Relaxed structures from a DFT study of the reaction Cl* + H* → HCl(g) (recombinative desorption) at two neighbouring top atoms (Si-Cl and Ge-H) on otherwise H-covered Si(111)

They can include metastable forms and reference structures, such as a clean host or a free molecule. Learned potentials proposed many of the starting structures, and made any amorphous part.

A slab (ClGeH17Si71), relaxed in r2SCAN+rVV10 with the first 27 atoms held:
90
Lattice="11.5311 0 0 -5.7655 9.9862 0 0 0 30" pbc="T T F"
H 0 0 6
H 3.844 0 6
H 7.687 0 6
H -1.922 3.329 6
H 1.922 3.329 6
H 5.765 3.329 6
H -3.844 6.657 6
H 0 6.657 6
H 3.844 6.657 6
Si 0 0 7.49
Si 3.844 0 7.49
Si 7.687 0 7.49
Si -1.922 3.329 7.49
Si 1.922 3.329 7.49
Si 5.765 3.329 7.49
Si -3.844 6.657 7.49
Si 0 6.657 7.49
Si 3.844 6.657 7.49
Si 0 2.219 8.275
Si 3.844 2.219 8.275
Si 7.687 2.219 8.275
Si -1.922 5.548 8.275
Si 1.922 5.548 8.275
Si 5.766 5.548 8.275
Si -3.844 8.877 8.275
Si 0 8.877 8.275
Si 3.844 8.877 8.275
Si 0 2.218 10.624
Si 3.845 2.218 10.624
Si 7.687 2.22 10.625
Si -1.923 5.549 10.625
Si 1.923 5.549 10.624
Si 5.766 5.549 10.623
Si -3.844 8.878 10.624
Si -0.001 8.878 10.625
Si 3.845 8.877 10.624
Si 1.923 1.109 11.411
Si 5.766 1.11 11.411
Si 9.61 1.11 11.413
Si 0 4.438 11.409
Si 3.845 4.438 11.408
Si 7.688 4.439 11.409
Si -1.921 7.767 11.409
Si 1.922 7.769 11.409
Si 5.766 7.766 11.408
Si 1.924 1.11 13.765
Si 5.767 1.11 13.764
Si 9.609 1.11 13.767
Si -0.001 4.437 13.763
Si 3.847 4.439 13.759
Si 7.686 4.439 13.762
Si -1.923 7.77 13.761
Si 1.922 7.771 13.762
Si 5.77 7.77 13.76
Si 1.924 3.331 14.543
Si 0 6.658 14.542
Si 3.846 6.658 14.542
Si 0.002 0 14.552
Si 3.845 0.001 14.553
Si 7.689 0.002 14.554
Si -1.923 3.33 14.551
Si 5.767 3.329 14.552
Si -3.843 6.657 14.552
Si 3.845 0.002 16.905
Si 7.689 0.001 16.908
Si 1.946 3.333 16.894
Si 5.766 3.331 16.904
Si 9.588 3.344 16.9
Si -3.842 6.658 16.905
Si -0.008 6.662 16.895
Si 3.856 6.665 16.895
Si 5.769 9.964 16.903
Si 1.928 5.555 17.625
Ge -0.001 2.222 17.693
Si 3.853 2.22 17.674
Si 7.684 2.221 17.67
Si 5.769 5.548 17.671
Si -1.923 5.552 17.672
Si -3.839 8.872 17.671
Si 0.002 8.877 17.672
Si 3.844 8.876 17.673
H 0.008 2.222 19.23
H 3.844 2.219 19.169
H 7.687 2.227 19.165
H -1.922 5.555 19.167
H 5.767 5.552 19.166
H -3.841 8.872 19.166
H -0.001 8.872 19.167
H 3.853 8.87 19.168
Cl 1.93 5.556 19.714

A slab (GeH16Si71), relaxed in r2SCAN+rVV10 with the first 27 atoms held:
88
Lattice="11.5311 0 0 -5.7655 9.9862 0 0 0 30" pbc="T T F"
H 0 0 6
H 3.844 0 6
H 7.687 0 6
H -1.922 3.329 6
H 1.922 3.329 6
H 5.765 3.329 6
H -3.844 6.657 6
H 0 6.657 6
H 3.844 6.657 6
Si 0 0 7.49
Si 3.844 0 7.49
Si 7.687 0 7.49
Si -1.922 3.329 7.49
Si 1.922 3.329 7.49
Si 5.765 3.329 7.49
Si -3.844 6.657 7.49
Si 0 6.657 7.49
Si 3.844 6.657 7.49
Si 0 2.219 8.275
Si 3.844 2.219 8.275
Si 7.687 2.219 8.275
Si -1.922 5.548 8.275
Si 1.922 5.548 8.275
Si 5.766 5.548 8.275
Si -3.844 8.877 8.275
Si 0 8.877 8.275
Si 3.844 8.877 8.275
Si 0.002 2.221 10.626
Si 3.845 2.219 10.625
Si 7.687 2.219 10.622
Si 1.922 5.55 10.625
Si 5.758 5.543 10.626
Si -1.921 5.55 10.625
Si -3.839 8.875 10.623
Si 0.004 8.877 10.623
Si 3.845 8.874 10.622
Si 1.924 1.11 11.409
Si 5.768 1.11 11.41
Si 9.611 1.108 11.403
Si 0.003 4.441 11.412
Si 3.833 4.432 11.426
Si 7.687 4.438 11.4
Si -1.916 7.768 11.412
Si 1.924 7.767 11.413
Si 5.77 7.764 11.399
Si 7.668 4.448 13.75
Si 5.765 7.737 13.748
Si 1.93 1.112 13.766
Si 5.772 1.113 13.762
Si 9.607 1.105 13.756
Si 3.833 4.44 13.79
Si 0 4.459 13.77
Si -1.906 7.765 13.764
Si 1.929 7.759 13.764
Si 9.602 3.336 14.503
Si -3.83 6.663 14.543
Si -1.913 9.985 14.542
Si 1.924 9.98 14.546
Si 5.773 9.969 14.499
Si 1.89 3.321 14.585
Si 5.763 3.329 14.559
Si 0.012 6.668 14.584
Si 3.845 6.657 14.576
Si 3.875 0.007 16.888
Si 5.791 3.347 16.912
Si 9.577 3.378 16.867
Si -3.822 6.647 16.893
Si 0.12 6.62 16.938
Si 3.791 6.62 16.927
Si 5.789 9.902 16.866
Si 1.935 9.981 16.897
Si 2.037 3.521 16.995
Ge 0.086 2.244 17.219
Si -3.794 8.865 17.647
Si 3.879 2.22 17.67
Si 7.704 2.209 17.655
Si -1.867 5.586 17.651
Si 5.767 5.573 17.664
Si 0.018 8.858 17.659
Si 3.844 8.853 17.654
Si 1.964 5.62 18.029
H 7.737 2.232 19.149
H -1.921 5.525 19.144
H -3.835 8.877 19.141
H 3.879 8.899 19.148
H 3.898 2.206 19.164
H 5.794 5.56 19.159
H 0.014 8.902 19.154

A slab (GeH16Si71), relaxed in r2SCAN+rVV10 with the first 27 atoms held:
88
Lattice="11.5311 0 0 -5.7655 9.9862 0 0 0 30" pbc="T T F"
H 0 0 6
H 3.844 0 6
H 7.687 0 6
H -1.922 3.329 6
H 1.922 3.329 6
H 5.765 3.329 6
H -3.844 6.657 6
H 0 6.657 6
H 3.844 6.657 6
Si 0 0 7.49
Si 3.844 0 7.49
Si 7.687 0 7.49
Si -1.922 3.329 7.49
Si 1.922 3.329 7.49
Si 5.765 3.329 7.49
Si -3.844 6.657 7.49
Si 0 6.657 7.49
Si 3.844 6.657 7.49
Si 0 2.219 8.275
Si 3.844 2.219 8.275
Si 7.687 2.219 8.275
Si -1.922 5.548 8.275
Si 1.922 5.548 8.275
Si 5.766 5.548 8.275
Si -3.844 8.877 8.275
Si 0 8.877 8.275
Si 3.844 8.877 8.275
Si -0.001 2.217 10.624
Si 3.844 2.217 10.625
Si 7.689 2.216 10.623
Si -1.923 5.546 10.624
Si 1.921 5.545 10.626
Si 5.769 5.545 10.624
Si -3.844 8.885 10.628
Si 0 8.877 10.621
Si 3.847 8.878 10.622
Si 1.922 1.121 11.427
Si 5.766 1.108 11.409
Si 9.611 1.108 11.414
Si -0.001 4.434 11.41
Si 3.845 4.435 11.407
Si 7.69 4.434 11.412
Si -1.922 7.767 11.402
Si 1.924 7.767 11.4
Si 5.768 7.765 11.404
Si 1.914 1.116 13.791
Si 5.766 1.103 13.76
Si 9.62 1.108 13.765
Si -0.017 4.427 13.766
Si 3.847 4.429 13.763
Si 7.7 4.426 13.763
Si -1.939 7.779 13.753
Si 1.925 7.772 13.752
Si 5.789 7.786 13.755
Si 7.694 0.002 14.545
Si 5.774 3.322 14.539
Si 7.689 6.645 14.545
Si -0.006 6.658 14.5
Si 3.858 6.658 14.5
Si 0 0.002 14.585
Si 3.843 0.003 14.559
Si 9.608 3.313 14.587
Si 1.913 3.359 14.58
Si 0.004 0.06 16.934
Si -1.837 3.249 16.938
Si 5.781 3.3 16.885
Si -3.823 6.648 16.894
Si -0.034 6.647 16.873
Si 3.9 6.664 16.876
Si -1.926 9.961 16.912
Si 1.933 9.981 16.894
Si 1.828 3.18 16.993
Si 1.943 5.466 17.169
Si -1.926 5.482 17.644
Si 5.796 5.512 17.644
Si 0.02 8.866 17.649
Si 3.861 8.882 17.649
Si 3.865 2.203 17.659
Si 7.713 2.217 17.654
Si -3.866 8.864 17.66
Ge -0.036 2.162 18.145
H 7.673 2.198 19.149
H 5.764 5.538 19.139
H -1.896 5.558 19.138
H 0.019 8.825 19.144
H 3.834 8.83 19.143
H 3.881 2.197 19.154
H -3.838 8.847 19.155

A slab (GeH18Si71), relaxed in r2SCAN+rVV10 with the first 27 atoms held:
90
Lattice="11.5311 0 0 -5.7655 9.9862 0 0 0 30" pbc="T T F"
H 0 0 6
H 3.844 0 6
H 7.687 0 6
H -1.922 3.329 6
H 1.922 3.329 6
H 5.765 3.329 6
H -3.844 6.657 6
H 0 6.657 6
H 3.844 6.657 6
Si 0 0 7.49
Si 3.844 0 7.49
Si 7.687 0 7.49
Si -1.922 3.329 7.49
Si 1.922 3.329 7.49
Si 5.765 3.329 7.49
Si -3.844 6.657 7.49
Si 0 6.657 7.49
Si 3.844 6.657 7.49
Si 0 2.219 8.275
Si 3.844 2.219 8.275
Si 7.687 2.219 8.275
Si -1.922 5.548 8.275
Si 1.922 5.548 8.275
Si 5.766 5.548 8.275
Si -3.844 8.877 8.275
Si 0 8.877 8.275
Si 3.844 8.877 8.275
Si 0 2.219 10.625
Si 3.844 2.219 10.624
Si 7.688 2.219 10.624
Si -1.921 5.548 10.624
Si 1.922 5.548 10.624
Si 5.766 5.548 10.623
Si -3.843 8.877 10.624
Si 0 8.876 10.624
Si 3.844 8.877 10.624
Si 1.922 1.109 11.412
Si 5.766 1.109 11.41
Si 9.61 1.109 11.412
Si 0.001 4.437 11.412
Si 3.845 4.438 11.408
Si 7.688 4.438 11.408
Si -1.921 7.767 11.41
Si 1.923 7.767 11.41
Si 5.766 7.766 11.408
Si 1.923 1.108 13.766
Si 5.767 1.108 13.763
Si 9.611 1.109 13.766
Si 0.001 4.437 13.766
Si 3.846 4.438 13.76
Si 7.688 4.438 13.76
Si -1.92 7.766 13.763
Si 1.923 7.766 13.763
Si 5.767 7.765 13.76
Si 5.767 3.328 14.548
Si -3.842 6.656 14.548
Si 0.002 6.656 14.549
Si 3.846 6.656 14.547
Si -1.922 3.329 14.55
Si 1.926 3.328 14.55
Si -5.764 9.982 14.55
Si -1.92 9.985 14.55
Si 1.924 9.985 14.55
Si 1.946 3.338 16.9
Si 5.768 3.327 16.899
Si 9.589 3.34 16.9
Si -3.842 6.656 16.899
Si 0.002 6.655 16.901
Si 3.846 6.655 16.898
Si -1.92 9.984 16.902
Si 1.925 9.985 16.902
Si 5.768 9.959 16.899
Ge 0.002 2.217 17.686
Si 3.853 2.217 17.665
Si 7.683 2.217 17.666
Si 5.768 5.546 17.663
Si -1.922 5.551 17.665
Si 1.928 5.551 17.664
Si -3.838 8.869 17.665
Si 0.003 8.874 17.663
Si 3.844 8.868 17.664
H 0.002 2.217 19.224
H 3.853 2.219 19.161
H 7.684 2.219 19.162
H -1.922 5.549 19.16
H 1.929 5.549 19.159
H 5.768 5.546 19.158
H -3.84 8.869 19.161
H 0.003 8.873 19.159
H 3.846 8.867 19.16

A slab (GeH16Si71), relaxed in r2SCAN+rVV10 with the first 27 atoms held:
88
Lattice="11.5311 0 0 -5.7655 9.9862 0 0 0 30" pbc="T T F"
H 0 0 6
H 3.844 0 6
H 7.687 0 6
H -1.922 3.329 6
H 1.922 3.329 6
H 5.765 3.329 6
H -3.844 6.657 6
H 0 6.657 6
H 3.844 6.657 6
Si 0 0 7.49
Si 3.844 0 7.49
Si 7.687 0 7.49
Si -1.922 3.329 7.49
Si 1.922 3.329 7.49
Si 5.765 3.329 7.49
Si -3.844 6.657 7.49
Si 0 6.657 7.49
Si 3.844 6.657 7.49
Si 0 2.219 8.275
Si 3.844 2.219 8.275
Si 7.687 2.219 8.275
Si -1.922 5.548 8.275
Si 1.922 5.548 8.275
Si 5.766 5.548 8.275
Si -3.844 8.877 8.275
Si 0 8.877 8.275
Si 3.844 8.877 8.275
Si 0 2.22 10.627
Si 3.844 2.219 10.625
Si 7.688 2.218 10.624
Si -1.92 5.547 10.625
Si 1.921 5.548 10.626
Si 5.765 5.546 10.621
Si -3.842 8.878 10.621
Si 0.001 8.877 10.624
Si 3.843 8.877 10.625
Si 1.922 1.11 11.411
Si 5.767 1.109 11.41
Si 9.611 1.109 11.414
Si 0.001 4.437 11.418
Si 3.844 4.438 11.41
Si 7.687 4.438 11.405
Si -1.921 7.768 11.406
Si 1.923 7.766 11.413
Si 5.768 7.766 11.399
Si 5.771 7.763 13.747
Si 1.922 1.107 13.766
Si 5.767 1.109 13.763
Si 9.611 1.108 13.769
Si 0 4.439 13.777
Si 3.845 4.439 13.764
Si 7.685 4.439 13.755
Si -1.923 7.769 13.757
Si 1.924 7.766 13.769
Si 3.846 -0.001 14.548
Si 5.767 3.328 14.546
Si 9.605 3.329 14.549
Si -3.841 6.656 14.541
Si 3.852 6.659 14.543
Si 5.768 9.978 14.543
Si 1.924 3.327 14.553
Si -0.002 6.661 14.55
Si 1.923 9.985 14.552
Si 1.952 3.336 16.919
Si 5.77 3.328 16.897
Si 9.586 3.341 16.905
Si -3.84 6.655 16.891
Si -0.002 6.66 16.909
Si 3.857 6.66 16.902
Si -1.919 9.984 16.9
Si 1.926 9.985 16.904
Si 5.77 9.95 16.899
Ge 0.001 2.21 17.647
Si 1.934 5.557 17.588
Si 3.862 2.214 17.671
Si 7.682 2.217 17.668
Si 5.775 5.544 17.663
Si -1.925 5.551 17.667
Si -3.834 8.866 17.664
Si 0.003 8.879 17.668
Si 3.844 8.871 17.669
H 3.871 2.211 19.165
H 7.676 2.22 19.163
H 5.782 5.546 19.159
H -1.938 5.556 19.162
H -3.837 8.859 19.159
H -0.001 8.884 19.163
H 3.849 8.871 19.164
